Relaxed structures: In0.375Ga0.625N/In0.125Ga0.875N on In0.375Ga0.625N(10−10)

Each layer is strained to the substrate's lattice, and an alloy is one quasirandom cell.

Bulk In0.125Ga0.875N, strained in its (10-10) plane (14 Ga, 2 In and 16 N atoms), relaxed in r2SCAN+rVV10:
32
Lattice="10.762 0 0 0 6.634 0 0 -3.317 5.4917" pbc="T T T"
Ga 4.07 1.656 0.91
N 6.076 1.662 0.926
Ga 9.39 1.683 0.917
N 0.593 1.768 0.896
N 0.593 4.868 0.895
Ga 4.07 4.976 0.91
N 6.076 4.972 0.926
Ga 9.39 4.953 0.917
N 3.479 -0.001 1.712
In 1.341 0.001 1.793
Ga 6.771 0 1.806
N 8.771 0.001 1.797
Ga 1.333 3.318 1.817
N 3.367 3.316 1.8
Ga 6.719 3.318 1.828
N 8.709 3.318 1.818
In 4.097 -0.001 3.718
N 6.244 -0.001 3.688
Ga 9.39 0 3.679
N 0.653 3.318 3.679
Ga 4.01 3.316 3.678
N 6.037 3.316 3.684
Ga 9.417 3.317 3.66
N 0.612 0.001 3.783
N 3.287 -1.756 4.612
Ga 1.296 -1.658 4.582
Ga 6.775 -1.68 4.571
N 8.752 -1.675 4.552
Ga 1.296 1.66 4.582
Ga 6.775 1.678 4.571
N 8.752 1.674 4.551
N 3.287 1.754 4.612

A superlattice of the two layers (48 Ga, 16 In and 64 N atoms), relaxed in r2SCAN:
128
Lattice="10.762 0 0 0 6.634 0 0 0 22.4774" pbc="T T T"
In 9.384 1.662 0.935
N 6.065 4.988 0.928
In 9.389 4.971 0.923
Ga 4.081 1.647 0.986
N 6.071 1.651 0.973
N 0.763 1.772 0.988
N 0.765 4.861 0.984
Ga 4.078 4.992 0.976
N 3.512 0.001 1.833
Ga 1.47 3.318 1.935
N 3.452 3.321 1.925
Ga 6.617 3.345 1.898
N 8.539 3.32 1.899
Ga 6.71 6.609 1.911
In 1.387 6.632 1.957
N 8.68 6.629 2.041
N 0.876 3.318 3.842
In 9.484 3.338 3.785
N 5.973 3.437 3.766
N 6.152 6.532 3.764
Ga 4.004 3.341 3.852
In 4.049 6.618 3.872
Ga 9.409 6.615 3.858
N 0.663 6.619 3.973
N 8.832 1.58 4.745
N 8.665 5.049 4.743
Ga 1.39 1.645 4.812
In 6.714 1.683 4.759
N 3.37 1.754 4.849
Ga 1.386 4.98 4.824
Ga 6.714 4.977 4.761
N 3.341 4.884 4.868
N 0.803 1.542 6.665
Ga 4.055 1.668 6.702
Ga 4.091 4.968 6.683
N 6.079 4.972 6.686
In 9.365 4.999 6.74
N 0.751 5.09 6.659
In 9.425 1.63 6.761
N 6.018 1.668 6.79
N 3.502 3.329 7.531
In 1.384 3.326 7.647
Ga 1.464 6.623 7.634
N 3.441 6.626 7.636
Ga 6.609 0.018 7.677
Ga 6.704 3.303 7.673
N 8.532 0.003 7.753
N 8.676 3.311 7.837
N 5.958 0.107 9.537
N 6.145 3.227 9.523
N 0.848 6.631 9.532
Ga 3.978 0.018 9.569
In 9.461 0.017 9.646
In 4.033 3.303 9.572
N 0.646 3.305 9.655
Ga 9.403 3.3 9.662
Ga 1.336 1.665 10.51
Ga 6.719 1.664 10.503
Ga 1.339 4.958 10.512
In 6.724 4.997 10.526
N 3.325 5.063 10.548
N 3.295 1.571 10.553
N 8.681 1.749 10.611
N 8.845 4.877 10.618
N 0.578 1.768 12.313
N 0.625 4.862 12.333
Ga 4.062 1.659 12.355
N 6.062 1.665 12.386
Ga 9.364 1.703 12.421
Ga 9.417 4.922 12.443
Ga 4.032 4.971 12.387
N 6.006 4.97 12.547
N 3.452 0.011 13.171
In 1.319 0.011 13.254
Ga 6.757 0.011 13.312
Ga 1.331 3.305 13.278
N 3.349 3.304 13.274
Ga 6.703 3.305 13.345
N 8.698 3.315 13.344
N 8.766 6.629 13.276
In 4.081 0.001 15.183
N 6.23 0.011 15.192
N 0.647 3.312 15.15
Ga 3.996 3.311 15.161
N 6.02 3.303 15.195
Ga 9.41 3.313 15.16
Ga 9.376 6.633 15.159
N 0.603 6.633 15.255
N 8.74 1.669 16.028
N 8.738 4.961 16.024
Ga 1.29 1.656 16.07
N 3.278 1.749 16.104
Ga 6.761 1.678 16.08
N 3.281 4.88 16.097
Ga 1.291 4.973 16.064
Ga 6.757 4.955 16.063
N 0.588 1.55 17.881
Ga 9.382 1.634 17.87
Ga 4.052 1.66 17.9
N 6.057 1.655 17.921
Ga 4.054 4.973 17.897
N 6.059 4.979 17.913
Ga 9.379 4.999 17.868
N 0.588 5.083 17.877
N 8.697 0 18.738
N 3.459 3.317 18.712
N 8.76 3.316 18.728
N 3.355 -0.001 18.804
Ga 6.707 0.001 18.81
In 1.32 3.318 18.8
Ga 6.756 3.316 18.793
Ga 1.328 6.633 18.813
Ga 9.41 0.002 20.559
Ga 9.373 3.315 20.597
N 0.655 0.001 20.695
Ga 4.011 0.002 20.685
N 6.017 0.004 20.667
In 4.082 3.317 20.723
N 6.219 3.315 20.676
N 0.606 3.316 20.813
N 8.7 1.632 21.391
N 8.7 5.002 21.383
Ga 6.736 5 21.544
Ga 6.735 1.636 21.563
Ga 1.335 1.655 21.616
Ga 1.335 4.979 21.612
N 3.312 5.077 21.646
N 3.315 1.56 21.652
